Computed properties of Sc3RuGa2Zn3 (P-62m)

This crystal was modelled from Sc3RuGa2Al3 (P-62m; itself a constructed crystal) by replacing Al by Zn.

r2SCAN: meta-GGA DFT (our DFT code), gave the structure
HSE06: hybrid DFT (our DFT code), relaxed for itself
PBEsol: plane-wave DFT (our DFT code), relaxed for itself

Computing times, on virtual CPUs of a shared AMD EPYC server
Method | k-points | One run
r2SCAN (our DFT code) | 6×6×8 | 62 s on 1 CPU
r2SCAN (GPAW) | 6×6×8 | not given
PBEsol (our DFT code) | 6×6×8 | 41 s on 1 CPU
r2SCAN+SOC (our DFT code) | 6×6×8 | 94 s on 2 CPUs
HISS (our DFT code) | 6×6×8 | 64 s on 8 CPUs
HSE06 (our DFT code) | 6×6×8 | 62 s on 8 CPUs
PBEsol+DMFT (w2dynamics) | 8×6×6 | not given
One run is the wall time to compute the 9-atom cell from scratch, at fixed geometry with those k-points, plus any analysis of its bands, orbitals and charges, which differs between methods. DMFT's k-points and times are for primitive cells, which can have fewer atoms, and one run covers its bands and all the iterations of its loop.

HSE06 tends to make a metal's bands too wide and its moments too large, so a GGA is often nearer to measurement. The density of states is a broadened average over interpolated bands, and can be 20% or more from the value at the Fermi level itself.

Property | Method and value
Formation energy (eV/atom) | r2SCAN gives −0.476, HSE06 gives −0.463, PBEsol gives −0.434
Volume per atom (Å³) | r2SCAN gives 17.28, HSE06 gives 17.63, PBEsol gives 16.89
Bulk modulus (GPa) | r2SCAN gives 96, PBEsol gives 99
Density of states within 0.4 eV of E_F (states/eV per atom) | r2SCAN gives 0.73, HSE06 gives 0.62, PBEsol gives 0.78
Shear modulus (GPa) | r2SCAN gives 35, PBEsol gives 35

It has no band gap in r2SCAN. It has none in HISS or HSE06 either. Dynamical mean-field theory (PBEsol+DMFT in w2dynamics; U = 4.7 eV and J = 0.62 eV on Ru d) describes the paramagnet at 600 K. Such results depend on U and J. The paramagnet is a Fermi liquid. It has a mass enhancement of 1.0 and no large unscreened d moment.

At 0 K, PBEsol finds no imaginary vibration at the zone centre, though HSE06 finds it unstable, with imaginary vibration at the zone centre (down to 46i cm⁻¹).

The crystal is hexagonal (P-62m). Its primitive cell in JSON:
{"lattice_angstrom": [[6.4955, 0.0, 0.0], [-3.2477, 5.6252, 0.0], [0.0, 0.0, 4.2565]], "species": ["Zn", "Zn", "Zn", "Sc", "Sc", "Sc", "Ga", "Ga", "Ru"], "fractional": [[0.765, 0.0, 0.5], [0.235, 0.235, 0.5], [0.0, 0.765, 0.5], [0.407, 0.0, 0.0], [0.593, 0.593, 0.0], [0.0, 0.407, 0.0], [0.3333, 0.6667, 0.5], [0.6667, 0.3333, 0.5], [0.0, 0.0, 0.0]]}